Relaxed structures: Pm-3m FeRh(100) on Fm-3m Al(100)

8 cells of FeRh(100) on 9 of Al(100), with [01-1] along [011]; the film is strained by +0.0% and +0.0% in the plane and +0.0% along its normal. The learned potential PET-MAD placed the film on the substrate, for up to three pairs of terminations. DFT then relaxed up to 6 Å on each side of the interface, with the rest of the substrate held and the rest of the film rigid, and the same atoms of each slab alone.

The interface (54 Al, 32 Fe and 32 Rh atoms), relaxed in r2SCAN+rVV10:
118
Lattice="8.4381 0 0 0 8.4381 0 0 0 35.84" pbc="T T F"
Al 1.404 1.403 6.67
Al 4.217 1.403 6.67
Al 7.029 1.403 6.67
Al 1.404 4.216 6.67
Al 4.217 4.216 6.67
Al 7.029 4.216 6.67
Al 1.404 7.028 6.67
Al 4.217 7.028 6.67
Al 7.029 7.028 6.67
Al 2.81 2.811 8.7
Al 5.623 2.811 8.7
Al 8.435 2.811 8.7
Al 2.81 5.624 8.7
Al 5.623 5.624 8.7
Al 8.435 5.624 8.7
Al 2.81 8.436 8.7
Al 5.623 8.436 8.7
Al 8.435 8.436 8.7
Al 1.406 1.406 10.714
Al 4.219 1.406 10.714
Al 7.031 1.406 10.714
Al 1.406 4.219 10.714
Al 4.219 4.219 10.714
Al 7.031 4.219 10.714
Al 1.406 7.032 10.714
Al 4.219 7.032 10.714
Al 7.031 7.032 10.714
Al 0.002 0.002 12.671
Al 2.81 0.002 12.672
Al 5.625 0.002 12.703
Al 0.002 2.81 12.671
Al 2.81 2.81 12.672
Al 5.625 2.81 12.703
Al 0.002 5.625 12.703
Al 2.81 5.625 12.703
Al 5.625 5.625 12.719
Al 1.406 1.406 14.54
Al 4.161 4.161 14.616
Al 7.089 4.16 14.615
Al 4.161 7.09 14.616
Al 7.09 7.09 14.615
Al 4.26 1.406 14.717
Al 6.99 1.406 14.717
Al 1.406 4.26 14.717
Al 1.406 6.99 14.717
Al 5.626 5.626 16.133
Al 0.044 0.044 16.566
Al 2.767 0.044 16.566
Al 0.044 2.768 16.566
Al 2.767 2.768 16.567
Al 5.625 3.166 17.076
Al 3.167 5.625 17.077
Al 8.086 5.625 17.076
Al 5.625 8.085 17.077
Rh 1.406 1.407 18.363
Rh 5.625 5.626 18.523
Rh 3.558 3.559 18.678
Rh 7.691 3.56 18.677
Rh 3.558 7.692 18.678
Rh 7.691 7.692 18.677
Rh 5.625 1.407 18.759
Rh 1.406 5.627 18.76
Fe 3.473 1.407 20.042
Fe 7.777 1.406 20.043
Fe 1.406 3.475 20.043
Fe 1.406 7.779 20.043
Fe 5.625 3.543 20.119
Fe 3.542 5.626 20.119
Fe 7.708 5.626 20.119
Fe 5.625 7.71 20.12
Rh 1.407 1.408 21.6
Rh 5.625 1.408 21.627
Rh 3.506 3.506 21.623
Rh 7.744 3.507 21.623
Rh 1.406 5.627 21.628
Rh 5.626 5.626 21.626
Rh 3.505 7.745 21.623
Rh 7.745 7.745 21.623
Fe 3.518 1.406 23.098
Fe 7.733 1.406 23.101
Fe 1.406 3.518 23.101
Fe 5.625 3.509 23.106
Fe 3.509 5.626 23.108
Fe 7.742 5.626 23.105
Fe 1.406 7.734 23.099
Fe 5.625 7.743 23.107
Rh 1.406 1.407 24.61
Rh 5.625 1.407 24.61
Rh 3.516 3.517 24.61
Rh 7.735 3.517 24.61
Rh 1.406 5.626 24.61
Rh 5.625 5.626 24.61
Rh 3.516 7.736 24.61
Rh 7.735 7.736 24.61
Fe 3.516 1.407 26.102
Fe 7.735 1.407 26.102
Fe 1.406 3.517 26.102
Fe 5.625 3.517 26.102
Fe 3.516 5.626 26.102
Fe 7.735 5.626 26.102
Fe 1.406 7.736 26.102
Fe 5.625 7.736 26.102
Rh 1.406 1.407 27.595
Rh 5.625 1.407 27.595
Rh 3.516 3.517 27.595
Rh 7.735 3.517 27.595
Rh 1.406 5.626 27.595
Rh 5.625 5.626 27.595
Rh 3.516 7.736 27.595
Rh 7.735 7.736 27.595
Fe 3.516 1.407 29.088
Fe 7.735 1.407 29.088
Fe 1.406 3.517 29.088
Fe 5.625 3.517 29.088
Fe 3.516 5.626 29.088
Fe 7.735 5.626 29.088
Fe 1.406 7.736 29.088
Fe 5.625 7.736 29.088

The strained slab of Pm-3m FeRh(100) alone (32 Fe and 32 Rh atoms), relaxed in r2SCAN+rVV10:
64
Lattice="8.4381 0 0 0 8.4381 0 0 0 24" pbc="T T F"
Rh 1.413 1.404 6.895
Rh 5.632 1.404 6.895
Rh 3.522 3.514 6.895
Rh 7.742 3.514 6.895
Rh 1.413 5.623 6.895
Rh 5.632 5.623 6.895
Rh 3.522 7.733 6.895
Rh 7.742 7.733 6.895
Fe 3.522 1.404 8.195
Fe 7.741 1.404 8.195
Fe 1.413 3.514 8.195
Fe 5.632 3.514 8.195
Fe 3.522 5.623 8.195
Fe 7.741 5.623 8.195
Fe 1.413 7.733 8.195
Fe 5.632 7.733 8.195
Rh 1.413 1.404 9.774
Rh 5.632 1.404 9.774
Rh 3.522 3.514 9.774
Rh 7.741 3.514 9.774
Rh 1.413 5.623 9.774
Rh 5.632 5.623 9.774
Rh 3.522 7.733 9.774
Rh 7.741 7.733 9.774
Fe 3.522 1.404 11.229
Fe 7.741 1.404 11.229
Fe 1.413 3.514 11.229
Fe 5.632 3.514 11.229
Fe 3.522 5.623 11.229
Fe 7.741 5.623 11.229
Fe 1.413 7.733 11.229
Fe 5.632 7.733 11.229
Rh 1.413 1.404 12.746
Rh 5.632 1.404 12.746
Rh 3.522 3.514 12.746
Rh 7.741 3.514 12.746
Rh 1.413 5.623 12.746
Rh 5.632 5.623 12.746
Rh 3.522 7.733 12.746
Rh 7.741 7.733 12.746
Fe 3.522 1.404 14.239
Fe 7.741 1.404 14.239
Fe 1.413 3.514 14.239
Fe 5.632 3.514 14.239
Fe 3.522 5.623 14.239
Fe 7.741 5.623 14.239
Fe 1.413 7.733 14.239
Fe 5.632 7.733 14.239
Rh 1.413 1.404 15.732
Rh 5.632 1.404 15.732
Rh 3.522 3.514 15.732
Rh 7.741 3.514 15.732
Rh 1.413 5.623 15.732
Rh 5.632 5.623 15.732
Rh 3.522 7.733 15.732
Rh 7.741 7.733 15.732
Fe 3.522 1.404 17.225
Fe 7.741 1.404 17.225
Fe 1.413 3.514 17.225
Fe 5.632 3.514 17.225
Fe 3.522 5.623 17.225
Fe 7.741 5.623 17.225
Fe 1.413 7.733 17.225
Fe 5.632 7.733 17.225

The interface (54 Al, 32 Fe and 32 Rh atoms), relaxed in r2SCAN+rVV10:
118
Lattice="8.4381 0 0 0 8.4381 0 0 0 35.84" pbc="T T F"
Al 1.404 1.403 6.58
Al 4.217 1.403 6.58
Al 7.029 1.403 6.58
Al 1.404 4.216 6.58
Al 4.217 4.216 6.58
Al 7.029 4.216 6.58
Al 1.404 7.028 6.58
Al 4.217 7.028 6.58
Al 7.029 7.028 6.58
Al 2.81 2.811 8.61
Al 5.623 2.811 8.61
Al 8.435 2.811 8.61
Al 2.81 5.624 8.61
Al 5.623 5.624 8.61
Al 8.435 5.624 8.61
Al 2.81 8.436 8.61
Al 5.623 8.436 8.61
Al 8.435 8.436 8.61
Al 1.406 1.406 10.623
Al 4.219 1.406 10.623
Al 7.031 1.406 10.623
Al 1.406 4.219 10.623
Al 4.219 4.219 10.623
Al 7.031 4.219 10.623
Al 1.406 7.032 10.623
Al 4.219 7.032 10.623
Al 7.031 7.032 10.623
Al 0.002 0.002 12.601
Al 2.809 0.003 12.601
Al 5.625 0.005 12.621
Al 0.002 2.809 12.6
Al 2.809 2.809 12.6
Al 5.625 2.807 12.621
Al 0.005 5.625 12.621
Al 2.807 5.625 12.62
Al 5.625 5.625 12.61
Al 1.406 1.407 14.474
Al 4.173 4.173 14.527
Al 7.076 4.173 14.529
Al 4.173 7.076 14.528
Al 7.077 7.075 14.529
Al 4.27 1.406 14.63
Al 6.98 1.406 14.63
Al 1.406 4.269 14.629
Al 1.406 6.979 14.631
Al 5.623 5.622 16.098
Al 0.028 0.027 16.458
Al 2.784 0.028 16.457
Al 0.025 2.786 16.457
Al 2.787 2.786 16.456
Al 5.625 3.198 17.043
Al 3.193 5.627 17.026
Al 8.051 5.627 17.033
Al 5.625 8.055 17.017
Fe 1.405 1.412 18.396
Fe 5.623 5.632 18.556
Fe 5.624 1.392 18.732
Fe 3.505 3.517 18.665
Fe 7.743 3.516 18.665
Fe 1.406 5.64 18.732
Fe 3.517 7.742 18.664
Fe 7.732 7.745 18.665
Rh 3.485 1.412 20.157
Rh 7.763 1.412 20.158
Rh 1.405 3.493 20.158
Rh 5.624 3.531 20.154
Rh 3.528 5.629 20.161
Rh 7.72 5.629 20.16
Rh 5.624 7.721 20.166
Rh 1.405 7.773 20.156
Fe 1.405 1.414 21.634
Fe 5.624 1.409 21.624
Fe 3.513 3.518 21.632
Fe 7.735 3.518 21.632
Fe 1.405 5.632 21.624
Fe 5.624 5.626 21.638
Fe 3.511 7.742 21.63
Fe 7.737 7.742 21.63
Rh 3.516 1.41 23.135
Rh 7.732 1.41 23.135
Rh 1.405 3.523 23.135
Rh 5.624 3.517 23.129
Rh 3.513 5.63 23.13
Rh 7.735 5.63 23.13
Rh 1.405 7.738 23.135
Rh 5.624 7.74 23.131
Fe 1.405 1.411 24.636
Fe 5.624 1.411 24.636
Fe 3.514 3.52 24.636
Fe 7.733 3.52 24.636
Fe 1.405 5.63 24.636
Fe 5.624 5.63 24.636
Fe 3.514 7.739 24.636
Fe 7.733 7.739 24.636
Rh 3.514 1.411 26.129
Rh 7.733 1.411 26.129
Rh 1.405 3.52 26.129
Rh 5.624 3.52 26.129
Rh 3.514 5.63 26.129
Rh 7.733 5.63 26.129
Rh 1.405 7.739 26.129
Rh 5.624 7.739 26.129
Fe 1.405 1.411 27.622
Fe 5.624 1.411 27.622
Fe 3.514 3.52 27.622
Fe 7.733 3.52 27.622
Fe 1.405 5.63 27.622
Fe 5.624 5.63 27.622
Fe 3.514 7.739 27.622
Fe 7.733 7.739 27.622
Rh 3.514 1.411 29.114
Rh 7.733 1.411 29.114
Rh 1.405 3.52 29.114
Rh 5.624 3.52 29.114
Rh 3.514 5.63 29.114
Rh 7.733 5.63 29.114
Rh 1.405 7.739 29.114
Rh 5.624 7.739 29.114

The strained slab of Pm-3m FeRh(100) alone (32 Fe and 32 Rh atoms), relaxed in r2SCAN+rVV10:
64
Lattice="8.4381 0 0 0 8.4381 0 0 0 24" pbc="T T F"
Fe 1.402 1.588 6.8
Fe 5.621 1.588 6.8
Fe 3.511 3.338 6.8
Fe 7.73 3.338 6.8
Fe 1.402 5.807 6.8
Fe 5.621 5.807 6.8
Fe 3.511 7.557 6.8
Fe 7.73 7.557 6.8
Rh 3.513 1.373 8.251
Rh 7.732 1.373 8.251
Rh 1.403 3.554 8.251
Rh 5.622 3.554 8.251
Rh 3.513 5.592 8.251
Rh 7.732 5.592 8.251
Rh 1.403 7.773 8.251
Rh 5.622 7.773 8.251
Fe 1.403 1.429 9.748
Fe 5.622 1.429 9.748
Fe 3.512 3.498 9.748
Fe 7.731 3.498 9.748
Fe 1.403 5.648 9.748
Fe 5.622 5.648 9.748
Fe 3.512 7.717 9.748
Fe 7.731 7.717 9.748
Rh 3.513 1.401 11.24
Rh 7.732 1.401 11.24
Rh 1.403 3.525 11.24
Rh 5.622 3.525 11.24
Rh 3.513 5.62 11.24
Rh 7.732 5.62 11.24
Rh 1.403 7.744 11.24
Rh 5.622 7.744 11.24
Fe 1.403 1.408 12.746
Fe 5.622 1.408 12.746
Fe 3.513 3.518 12.746
Fe 7.732 3.518 12.746
Fe 1.403 5.627 12.746
Fe 5.622 5.627 12.746
Fe 3.513 7.737 12.746
Fe 7.732 7.737 12.746
Rh 3.513 1.408 14.239
Rh 7.732 1.408 14.239
Rh 1.403 3.518 14.239
Rh 5.622 3.518 14.239
Rh 3.513 5.627 14.239
Rh 7.732 5.627 14.239
Rh 1.403 7.737 14.239
Rh 5.622 7.737 14.239
Fe 1.403 1.408 15.732
Fe 5.622 1.408 15.732
Fe 3.513 3.518 15.732
Fe 7.732 3.518 15.732
Fe 1.403 5.627 15.732
Fe 5.622 5.627 15.732
Fe 3.513 7.737 15.732
Fe 7.732 7.737 15.732
Rh 3.513 1.408 17.225
Rh 7.732 1.408 17.225
Rh 1.403 3.518 17.225
Rh 5.622 3.518 17.225
Rh 3.513 5.627 17.225
Rh 7.732 5.627 17.225
Rh 1.403 7.737 17.225
Rh 5.622 7.737 17.225
